Relaxed structures: Hg0.25Zn0.25Mg0.5Se/MgS0.3125Se0.6875 on InP(110)

Each layer is strained to the substrate's lattice, and an alloy is one quasirandom cell.

Bulk Hg0.25Zn0.25Mg0.5Se, strained in its (110) plane (4 Hg, 8 Mg, 16 Se and 4 Zn atoms), relaxed in r2SCAN+rVV10:
32
Lattice="8.3226 0 0 0 11.77 0 0 0 8.4109" pbc="T T T"
Mg 4.175 0.033 0.979
Se 2.068 4.262 0.98
Se 6.25 4.299 0.954
Hg 0.006 5.945 1.029
Hg 4.149 5.906 0.994
Se 6.18 10.17 0.971
Hg 8.314 11.761 0.962
Se 2.164 10.214 1.056
Se 4.098 1.394 3.143
Se 0.064 1.412 3.211
Mg 2.079 2.95 3.185
Hg 6.247 2.966 3.241
Se 4.162 7.351 3.228
Mg 2.081 8.825 3.206
Mg 6.245 8.822 3.184
Se 0.002 7.317 3.31
Mg 4.163 0.028 5.284
Se 2.016 4.429 5.319
Zn 0.002 5.87 5.319
Mg 4.151 5.865 5.296
Se 2.087 10.32 5.281
Se 6.23 10.281 5.313
Mg 8.312 11.752 5.301
Se 6.3 4.473 5.416
Se 8.267 7.421 7.235
Se 4.156 1.593 7.326
Se 8.321 1.613 7.276
Zn 6.242 2.942 7.343
Zn 2.07 2.97 7.313
Se 4.226 7.463 7.271
Mg 2.08 8.832 7.339
Zn 6.255 8.84 7.31

A superlattice of the two layers (8 Hg, 48 Mg, 10 S, 54 Se and 8 Zn atoms), relaxed in r2SCAN:
128
Lattice="8.3226 0 0 0 11.77 0 0 0 33.2463" pbc="T T T"
Hg 0.004 0.003 0.98
Se 6.244 4.341 0.986
Hg 4.146 5.958 1.017
Mg 4.162 0.021 1.09
Se 2.067 4.3 1.098
Hg 0.002 5.984 1.117
Se 2.159 10.192 1.07
Se 6.168 10.208 1.129
Se 0.061 1.428 3.241
Se 4.066 1.423 3.226
Mg 2.071 8.843 3.249
Mg 2.059 2.997 3.285
Hg 6.233 2.972 3.275
Se 4.151 7.37 3.279
Mg 6.238 8.831 3.295
Se 8.319 7.344 3.397
Se 2.077 10.34 5.33
Mg 4.155 0.047 5.366
Mg 8.306 0.012 5.355
Se 2.01 4.453 5.419
Mg 4.146 5.883 5.354
Zn 8.313 5.884 5.396
Se 6.224 10.311 5.402
Se 6.288 4.483 5.466
Se 8.26 7.445 7.308
Se 4.209 7.478 7.339
Se 4.149 1.606 7.407
Se 8.31 1.625 7.351
Zn 2.062 2.982 7.408
Zn 6.231 2.967 7.413
Mg 2.07 8.864 7.401
Zn 6.239 8.857 7.393
Mg 4.177 0.05 9.47
Hg 8.313 0.018 9.47
Se 2.063 4.276 9.485
Se 6.241 4.31 9.45
Hg 4.144 5.928 9.489
Hg 8.32 5.958 9.508
Se 2.164 10.237 9.533
Se 6.176 10.193 9.463
Se 4.087 1.398 11.638
Se 0.067 1.419 11.74
Mg 2.077 2.967 11.686
Hg 6.239 2.964 11.744
Se 4.161 7.379 11.731
Mg 6.249 8.836 11.66
Mg 2.081 8.855 11.684
Se 0.007 7.348 11.778
Mg 4.172 0.041 13.785
Se 2.031 4.453 13.799
Zn 0.017 5.893 13.771
Mg 4.163 5.902 13.804
Se 2.087 10.331 13.779
Se 6.239 10.282 13.795
Mg 8.314 0.02 13.858
Se 6.308 4.496 13.909
Se 4.168 1.675 15.781
Zn 2.068 3.046 15.838
Se 8.28 7.349 15.754
Mg 2.084 8.807 15.811
Zn 6.262 8.792 15.762
Se 0.006 1.64 15.872
Zn 6.264 3.034 15.903
Se 4.224 7.385 15.878
Mg 8.314 5.727 17.746
Se 6.257 10.28 17.739
Mg 4.184 0.031 17.767
S 2.088 4.4 17.769
S 6.247 4.377 17.843
Mg 8.314 0.056 17.903
Mg 4.182 5.762 17.871
Se 2.084 10.334 17.856
Mg 2.026 2.919 19.747
Se 4.184 1.524 19.835
S 4.178 7.272 19.833
Se 8.321 7.286 19.787
Mg 2.156 8.704 19.845
Mg 6.181 8.719 19.781
S 8.315 1.523 19.868
Mg 6.31 2.968 19.864
Mg 0.006 0.04 21.833
Se 2.09 4.403 21.841
Mg 4.229 5.836 21.825
Se 6.253 10.276 21.833
S 6.245 4.405 21.874
Mg 8.267 5.805 21.864
Se 2.08 10.278 21.875
Mg 4.165 11.768 21.885
Se 4.178 1.518 23.946
Se 8.311 1.518 23.942
Mg 6.241 3.045 23.937
Se 4.174 7.28 23.947
Se 8.317 7.283 23.944
Mg 2.081 8.774 23.944
Mg 6.249 8.792 23.927
Mg 2.088 2.994 23.983
Mg 8.318 0.032 26.037
S 2.085 4.406 25.999
S 6.242 4.406 25.997
Mg 0 5.746 25.991
Mg 4.166 5.777 26.039
Se 2.077 10.281 26.017
Se 6.25 10.28 26.006
Mg 4.169 11.763 25.997
Se 4.175 1.534 28.037
S 8.312 1.529 27.991
Mg 2.02 2.932 27.971
Mg 6.306 2.979 28.01
S 4.172 7.27 28.002
Se 8.315 7.278 28.039
Mg 2.148 8.694 28.04
Mg 6.178 8.711 28.033
Mg 8.322 0.028 29.947
S 6.237 4.392 30.042
Mg 4.226 5.826 29.994
Se 2.076 10.298 30.045
Mg 4.16 0.004 30.089
Se 2.088 4.398 30.08
Mg 8.259 5.793 30.121
Se 6.245 10.296 30.059
Se 8.309 1.512 32.034
Se 4.173 7.39 32.022
Mg 6.215 2.979 32.063
Se 8.312 7.399 32.115
Se 4.172 1.444 32.205
Mg 2.099 2.935 32.181
Mg 2.084 8.844 32.152
Mg 6.239 8.873 32.194
